Relaxed structures: ZrNCl

Sheets with different numbers of (001) layers were taken from layered ZrNCl, stacked as in the bulk. Each sheet stands free in vacuum, and its atoms and in-plane lattice relaxed.

ZrNCl (Pmmn), relaxed in r2SCAN+D3(BJ):
{"group": "Pmmn", "origin": 2, "cell": {"a": 3.536, "b": 4.117, "c": 8.1}, "sites": [["Cl", "2b", 0.25, 0.75, 0.3479], ["N", "2b", 0.25, 0.75, 0.9615], ["Zr", "2a", 0.25, 0.25, 0.8893]]}

ZrNCl (Pmmn), relaxed in rVV10:
{"group": "Pmmn", "origin": 2, "cell": {"a": 3.571, "b": 4.165, "c": 8.022}, "sites": [["Cl", "2b", 0.25, 0.75, 0.3541], ["N", "2b", 0.25, 0.75, 0.9596], ["Zr", "2a", 0.25, 0.25, 0.8874]]}

A sheet of ZrNCl (Pmmn), 1 layer, relaxed in r2SCAN+D3(BJ):
6
Lattice="4.1146 0 0 0 3.5329 0 0 0 18.6814" pbc="T T F"
Cl 0 1.766 6.513
Zr 0 0 8.441
N 2.057 0 9.03
N 0 1.766 9.651
Zr 2.057 1.766 10.241
Cl 2.057 0 12.168

A sheet of ZrNCl (Pmmn), 1 layer, relaxed in rVV10:
6
Lattice="4.1594 0 0 0 3.5649 0 0 0 18.6814" pbc="T T F"
Cl 0 1.782 6.49
Zr 0 0 8.433
N 2.08 0 9.019
N 0 1.782 9.663
Zr 2.08 1.782 10.248
Cl 2.08 0 12.192

A sheet of ZrNCl (Pmmn), 1 layer, relaxed in r2SCAN+rVV10:
6
Lattice="4.1162 0 0 0 3.532 0 0 0 18.6814" pbc="T T F"
Cl 0 1.766 6.515
Zr 0 0 8.442
N 2.058 0 9.028
N 0 1.766 9.654
Zr 2.058 1.766 10.24
Cl 2.058 0 12.166

A sheet of ZrNCl (Pmmn), 2 layers, relaxed in r2SCAN+D3(BJ):
12
Lattice="4.1161 0 0 0 3.5345 0 0 0 26.7022" pbc="T T F"
Cl 0 1.767 6.484
Zr 0 0 8.411
N 2.058 0 8.998
N 0 1.767 9.621
Zr 2.058 1.767 10.207
Cl 2.058 0 12.128
Cl 0 1.767 14.574
Zr 0 0 16.495
N 2.058 0 17.081
N 0 1.767 17.704
Zr 2.058 1.767 18.291
Cl 2.058 0 20.218

A sheet of ZrNCl (Pmmn), 2 layers, relaxed in rVV10:
12
Lattice="4.1617 0 0 0 3.5676 0 0 0 26.7022" pbc="T T F"
Cl 0 1.784 6.478
Zr 0 0 8.421
N 2.081 0 9.004
N 0 1.784 9.649
Zr 2.081 1.784 10.232
Cl 2.081 0 12.171
Cl 0 1.784 14.531
Zr 0 0 16.47
N 2.081 0 17.053
N 0 1.784 17.698
Zr 2.081 1.784 18.281
Cl 2.081 0 20.225

A sheet of ZrNCl (Pmmn), 2 layers, relaxed in r2SCAN+rVV10:
12
Lattice="4.1172 0 0 0 3.5343 0 0 0 26.7022" pbc="T T F"
Cl 0 1.767 6.477
Zr 0 0 8.403
N 2.059 0 8.988
N 0 1.767 9.614
Zr 2.059 1.767 10.199
Cl 2.059 0 12.121
Cl 0 1.767 14.581
Zr 0 0 16.504
N 2.059 0 17.088
N 0 1.767 17.715
Zr 2.059 1.767 18.3
Cl 2.059 0 20.225

A sheet of ZrNCl (Pmmn), 3 layers, relaxed in r2SCAN+D3(BJ):
18
Lattice="4.1171 0 0 0 3.5355 0 0 0 34.7229" pbc="T T F"
Cl 0 1.768 6.463
Zr 0 0 8.39
N 2.059 0 8.976
N 0 1.768 9.6
Zr 2.059 1.768 10.185
Cl 2.059 0 12.105
Cl 0 1.768 14.545
Zr 0 0 16.465
N 2.059 0 17.049
N 0 1.768 17.674
Zr 2.059 1.768 18.258
Cl 2.059 0 20.178
Cl 0 1.768 22.618
Zr 0 0 24.538
N 2.059 0 25.123
N 0 1.768 25.747
Zr 2.059 1.768 26.333
Cl 2.059 0 28.26

A sheet of ZrNCl (Pmmn), 3 layers, relaxed in rVV10:
18
Lattice="4.1628 0 0 0 3.5688 0 0 0 34.7229" pbc="T T F"
Cl 0 1.784 6.479
Zr 0 0 8.422
N 2.081 0 9.004
N 0 1.784 9.65
Zr 2.081 1.784 10.232
Cl 2.081 0 12.17
Cl 0 1.784 14.519
Zr 0 0 16.457
N 2.081 0 17.038
N 0 1.784 17.685
Zr 2.081 1.784 18.266
Cl 2.081 0 20.204
Cl 0 1.784 22.553
Zr 0 0 24.491
N 2.081 0 25.073
N 0 1.784 25.719
Zr 2.081 1.784 26.301
Cl 2.081 0 28.244

A sheet of ZrNCl (Pmmn), 3 layers, relaxed in r2SCAN+rVV10:
18
Lattice="4.118 0 0 0 3.5353 0 0 0 34.7229" pbc="T T F"
Cl 0 1.768 6.448
Zr 0 0 8.373
N 2.059 0 8.958
N 0 1.768 9.584
Zr 2.059 1.768 10.169
Cl 2.059 0 12.091
Cl 0 1.768 14.542
Zr 0 0 16.464
N 2.059 0 17.048
N 0 1.768 17.675
Zr 2.059 1.768 18.259
Cl 2.059 0 20.181
Cl 0 1.768 22.632
Zr 0 0 24.554
N 2.059 0 25.139
N 0 1.768 25.765
Zr 2.059 1.768 26.35
Cl 2.059 0 28.275
